Relaxed crystal structures

Pb3TeSe2 (P-3m1), relaxed in r2SCAN+rVV10:
{"group": "P-3m1", "cell": {"a": 4.436, "c": 10.812}, "sites": [["Te", "1a", 0, 0, 0], ["Pb", "2d", "1/3", "2/3", 0.1812], ["Se", "2d", "1/3", "2/3", 0.6598], ["Pb", "1b", 0, 0, 0.5]]}
